Relaxed structures from a DFT study of SO2 adsorbed on bare C54-TiSi2(001)

They can include metastable forms and reference structures, such as a clean host or a free molecule. Learned potentials proposed many of the starting structures, and made any amorphous part.

A slab (O2SSi64Ti32), relaxed in optB88-vdW with the first 48 atoms held:
99
Lattice="12.6778 0 0 -1.7814 12.6219 0 0 0 23.2392" pbc="T T F"
Si 5.014 0.257 5.052
Ti 2.265 0.789 5.052
Si 12.195 1.321 5.052
Si 9.545 1.835 5.052
Ti 6.797 2.366 5.052
Si 4.05 2.899 5.052
Si 1.398 3.412 5.052
Ti 11.329 3.945 5.052
Si 8.581 4.476 5.052
Si 5.93 4.99 5.052
Ti 3.183 5.522 5.052
Si 0.434 6.054 5.052
Si 10.462 6.568 5.052
Ti 7.714 7.1 5.052
Si 4.966 7.632 5.052
Si 2.316 8.146 5.052
Ti -0.433 8.677 5.052
Si 9.498 9.21 5.052
Si 6.847 9.723 5.052
Ti 4.099 10.256 5.052
Si 1.351 10.787 5.052
Si -1.299 11.3 5.052
Ti 8.631 11.833 5.052
Si 5.883 12.365 5.052
Ti 0 0 7.201
Si 9.93 0.532 7.201
Si 7.279 1.046 7.201
Ti 4.532 1.578 7.201
Si 1.783 2.11 7.201
Si 11.811 2.623 7.201
Ti 9.063 3.156 7.201
Si 6.315 3.688 7.201
Si 3.665 4.201 7.201
Ti 0.916 4.733 7.201
Si 10.847 5.265 7.201
Si 8.196 5.779 7.201
Ti 5.448 6.311 7.201
Si 2.701 6.843 7.201
Si 0.049 7.357 7.201
Ti 9.98 7.889 7.201
Si 7.231 8.421 7.201
Si 4.581 8.934 7.201
Ti 1.834 9.466 7.201
Si -0.914 9.999 7.201
Si 9.113 10.512 7.201
Ti 6.364 11.045 7.201
Si 3.617 11.576 7.201
Si 0.966 12.089 7.201
Si 8.146 2.119 9.337
Si -0.004 3.663 9.35
Si 6.384 7.361 9.323
Ti 3.623 7.92 9.3
Si 5.439 10.012 9.343
Si 2.778 10.479 9.343
Ti 0.019 11.023 9.32
Si 7.302 12.092 9.339
Si 3.646 0.491 9.354
Si 0.942 0.995 9.396
Ti 10.887 1.556 9.361
Si 5.414 2.641 9.388
Ti 2.737 3.148 9.438
Si 9.992 4.154 9.417
Si 4.493 5.348 9.413
Si 1.827 5.782 9.353
Ti -0.887 6.322 9.427
Si 9.053 6.81 9.356
Si 0.89 8.46 9.363
Si 10.891 8.951 9.35
Ti 8.173 9.462 9.421
Si 9.962 11.601 9.351
Ti 4.566 12.609 9.414
Ti 7.223 4.744 9.484
Ti 8.572 0.808 11.439
Ti 5.953 8.672 11.431
Si 2.991 1.5 11.488
Si 5.947 1.509 11.493
Ti 0.463 2.349 11.484
Ti 4.997 3.992 11.538
Si 2.255 4.689 11.499
Si -0.308 4.816 11.481
Ti 9.658 5.533 11.536
Ti 1.363 7.134 11.465
Si 8.669 7.933 11.516
Si 11.263 7.861 11.511
Si 3.201 9.223 11.509
Si 0.536 9.739 11.52
Ti 10.427 10.297 11.465
Si 7.673 10.959 11.487
Si 5.146 11.149 11.508
Ti 2.386 11.795 11.478
Si 11.384 0.157 11.555
Si 4.04 6.874 11.577
Si -0.314 12.114 11.644
Si 7.96 3.384 11.661
Si 6.55 6.158 11.684
Si 10.567 2.34 11.842
O 4.463 1.067 12.428
O 8.805 4.388 12.731
S 5.88 4.937 13.449
